Relaxed point defects in GaAgCdTe3 (Cc)

Each is one defect in a periodic cell, named by the atoms that it adds and removes. Nearby atoms may have rearranged, and its site needn't be the most stable one. Unless it was free, the lattice is the bulk crystal's, which may come from another functional.

One Ga vacancy (Ag10Cd10Ga9Te30, net moment 0.9 μB), relaxed in r2SCAN+rVV10:
59
Lattice="-10.1184 0 7.1345 -9.0561 6.7875 -7.4208 -18.1121 0 -14.8416" pbc="T T T"
Ga -28.375 5.672 -18.672
Te -25.909 5.708 -17.775
Te -21.902 3.501 -17.697
Ag -33.565 5.734 -15.102
Ag -25.808 5.645 -15.021
Cd -21.789 3.433 -14.845
Ag -18.269 5.515 -14.848
Te -26.977 3.277 -14.179
Te -19.131 3.035 -14.138
Te -30.97 5.799 -14.006
Te -23.232 5.749 -13.898
Cd -27.122 3.223 -11.358
Cd -19.386 3.383 -11.417
Ag -23.205 1.192 -11.336
Ag -15.537 1.159 -11.336
Ga -30.796 5.695 -11.306
Ga -23.118 5.686 -11.197
Ga -15.41 5.703 -11.105
Te -24.414 3.531 -10.463
Te -28.334 5.642 -10.501
Te -16.701 3.519 -10.404
Te -20.656 5.671 -10.391
Te -20.615 1.021 -10.235
Te -12.967 5.719 -10.226
Te -12.988 1.017 -10.112
Ga -20.531 1.095 -7.557
Cd -24.514 3.307 -7.626
Cd -16.768 3.407 -7.593
Ag -20.602 5.617 -7.637
Ga -12.834 1.071 -7.406
Cd -9.207 3.57 -7.373
Ag -12.804 5.592 -7.435
Te -26.013 1.101 -6.913
Te -21.799 3.265 -6.787
Te -18.079 1.095 -6.683
Te -14.095 3.257 -6.673
Te -25.719 5.765 -6.656
Te -10.363 1.097 -6.628
Te -18.004 5.77 -6.575
Te -10.263 5.964 -6.418
Cd -21.8 3.385 -3.961
Ag -18.01 1.153 -3.919
Ag -10.34 1.162 -3.874
Cd -14.166 3.371 -3.852
Ga -17.939 5.784 -3.867
Cd -6.468 3.386 -3.768
Te -19.126 3.541 -3.086
Te -11.492 3.503 -2.967
Te -15.461 5.71 -3.032
Te -15.414 1.006 -2.834
Te -7.739 1.014 -2.768
Cd -11.574 3.43 -0.159
Ga -15.297 1.086 -0.131
Ga -7.59 1.093 -0.077
Te -16.567 3.285 0.548
Te -12.836 1.085 0.708
Te -5.13 1.107 0.744
Ag -12.584 1.166 3.471
Te -10.113 0.974 4.695
